Relaxed surfaces of VO4H3 (P1)

Miller indices refer to the conventional cell with roughly a = 6.1 Å, b = 3.6 Å, c = 23.6 Å, alpha = 89.1°, beta = 85.1°, gamma = 107.5°. A slab's termination, or an adsorbate's site, needn't be the most stable one. Unless it was free, the lattice is the bulk crystal's, which may come from another functional.

A (001) slab (18 H, 24 O and 6 V atoms), relaxed in r2SCAN+rVV10 with the first 31 atoms held:
48
Lattice="3.5938 0 0 1.7752 5.7767 0 0 0 36.0404" pbc="T T F"
H 4.199 2.34 11.634
O 1.577 3.75 11.561
H 2.36 3.192 11.717
O 3.498 1.718 11.95
H 1.33 4.124 12.439
H 0.573 1.286 13.48
H 1.621 0.231 14.009
O 4.472 4.707 13.978
O 0.912 0.855 14.299
H 5.19 5.318 14.268
H 4.136 4.271 14.799
H 1.463 1.507 15.746
O 3.518 3.749 16.301
H 2.433 2.509 16.496
O 1.701 1.86 16.637
H 4.225 3.112 16.578
H 3.453 4.426 17.021
H 1.704 0.65 17.777
O 3.462 5.556 18.249
H 2.707 5.547 18.872
H 4.492 5.306 19.54
H 1.626 4.052 20.086
O 1.617 5.019 20.159
O 1.594 1.934 20.296
V 1.596 1.792 21.875
O 3.388 1.404 22.237
O 3.371 5.602 22.27
O 1.594 3.499 22.361
V 5.167 5.232 22.694
O 5.194 5.258 24.279
O 1.535 1.774 24.375
O 3.25 1.592 7.277
O 1.462 4.383 7.463
V 3.248 1.779 8.821
V 1.459 4.213 9.011
O 1.458 2.17 9.223
O 3.258 3.723 9.32
O 3.269 0.145 9.594
H 3.489 0.956 11.343
H 1.464 2.703 24.642
H 0.701 1.366 24.658
O 1.815 3.398 26.563
O 3.631 1.296 26.809
O 3.601 5.515 26.823
V 1.845 1.716 27.209
V 1.804 5.073 27.192
O 1.803 4.929 28.741
O 1.844 1.861 28.758

A (001) slab (18 H, 24 O and 6 V atoms), relaxed in r2SCAN+rVV10 with the first 32 atoms held:
48
Lattice="3.5938 0 0 1.7752 5.7767 0 0 0 36.1643" pbc="T T F"
O 3.608 3.787 11.5
O 3.64 0.856 11.7
V 3.607 3.999 13.042
V 3.637 0.665 13.245
O 1.817 4.396 13.438
O 1.842 0.169 13.544
O 3.628 2.374 13.832
H 3.847 3.181 15.563
O 0.16 0.198 15.782
H 4.558 4.565 15.854
H 2.719 5.417 15.938
O 3.856 3.943 16.17
H 3.508 0.573 16.659
H 4.525 3.511 17.701
O 3.055 1.156 18.198
H 1.979 2.456 18.229
H 3.773 1.766 18.488
O 1.271 3.081 18.519
H 2.719 0.72 19.019
H 1.822 3.732 19.966
O 2.101 0.198 20.521
H 2.792 4.734 20.716
H 4.583 5.337 20.798
O 2.06 4.085 20.858
H 2.037 0.874 21.242
H 2.062 2.875 21.998
O 2.046 2.004 22.469
H 1.291 1.996 23.092
H 3.075 1.754 23.76
H 0.209 0.5 24.307
O 3.794 1.468 24.379
O 1.953 4.159 24.516
O 1.823 3.399 7.24
O 3.629 1.289 7.512
O 3.609 5.518 7.5
V 1.833 1.735 7.91
V 1.811 5.069 7.896
O 1.811 4.913 9.443
O 1.833 1.891 9.459
V 1.953 4.02 26.095
O 1.949 2.052 26.495
O 3.745 3.63 26.459
O 1.94 5.72 26.588
V 3.744 1.685 26.914
O 3.761 1.704 28.497
O 1.935 4.025 28.646
H 1.554 4.891 28.834
H 1.295 3.386 28.991

A (001) slab (36 H, 48 O and 12 V atoms), relaxed in r2SCAN+rVV10 with the first 52 atoms held:
96
Lattice="3.5938 0 0 1.7752 5.7767 0 0 0 59.5321" pbc="T T F"
H 3.453 4.426 17.021
H 1.704 0.65 17.777
O 3.462 5.556 18.249
H 2.707 5.547 18.872
H 4.492 5.306 19.54
H 1.626 4.052 20.086
O 1.617 5.019 20.159
O 1.594 1.934 20.296
V 1.596 1.792 21.875
O 3.388 1.404 22.237
O 3.371 5.602 22.27
O 1.594 3.499 22.361
V 5.167 5.232 22.694
O 5.194 5.258 24.279
O 1.535 1.774 24.375
H 0.702 1.367 24.664
H 1.474 2.701 24.654
O 1.814 3.403 26.552
O 3.629 1.306 26.813
O 3.6 5.526 26.818
V 1.844 1.726 27.212
V 1.803 5.079 27.18
O 1.802 4.922 28.727
O 1.842 1.883 28.76
O 3.608 3.787 30.772
O 3.64 0.856 30.971
V 3.607 3.999 32.314
V 3.637 0.665 32.516
O 1.817 4.396 32.709
O 1.842 0.169 32.815
O 3.628 2.374 33.103
H 3.847 3.181 34.834
O 0.16 0.198 35.053
H 4.558 4.565 35.126
H 2.719 5.417 35.209
O 3.856 3.943 35.441
H 3.508 0.573 35.93
H 4.525 3.511 36.972
O 3.055 1.156 37.47
H 1.979 2.456 37.501
H 3.773 1.766 37.759
O 1.271 3.081 37.791
H 2.719 0.72 38.291
H 1.822 3.732 39.238
O 2.101 0.198 39.792
H 2.792 4.734 39.988
O 2.06 4.085 40.129
H 4.583 5.337 40.07
H 2.037 0.874 40.513
H 2.062 2.875 41.269
O 2.046 2.004 41.74
H 1.291 1.996 42.364
O 3.25 1.594 7.273
O 1.463 4.386 7.459
V 3.249 1.781 8.817
V 1.46 4.216 9.007
O 1.459 2.173 9.219
O 3.259 3.725 9.316
O 3.27 0.147 9.59
H 3.496 0.951 11.338
H 4.2 2.339 11.63
O 1.576 3.749 11.561
H 2.36 3.193 11.714
O 3.5 1.714 11.944
H 1.331 4.122 12.44
H 0.573 1.285 13.478
H 1.621 0.23 14.009
O 4.472 4.707 13.979
O 0.912 0.856 14.297
H 5.19 5.318 14.268
H 4.136 4.272 14.8
H 1.462 1.507 15.745
O 3.517 3.749 16.301
H 2.432 2.508 16.496
O 1.7 1.859 16.637
H 4.224 3.112 16.578
H 3.075 1.754 43.03
H 0.209 0.499 43.576
O 3.793 1.466 43.651
O 1.953 4.156 43.787
V 1.955 4.014 45.366
O 3.747 3.627 45.729
O 1.954 2.048 45.762
O 1.953 5.721 45.853
V 3.751 1.678 46.185
O 3.776 1.703 47.77
O 1.893 3.999 47.873
H 1.823 4.927 48.145
H 4.654 3.589 48.158
O 2.172 5.629 50.058
O 2.184 1.969 50.318
O 3.987 3.527 50.304
V 3.98 1.527 50.688
V 2.202 3.947 50.704
O 3.979 1.383 52.237
O 2.201 4.091 52.253
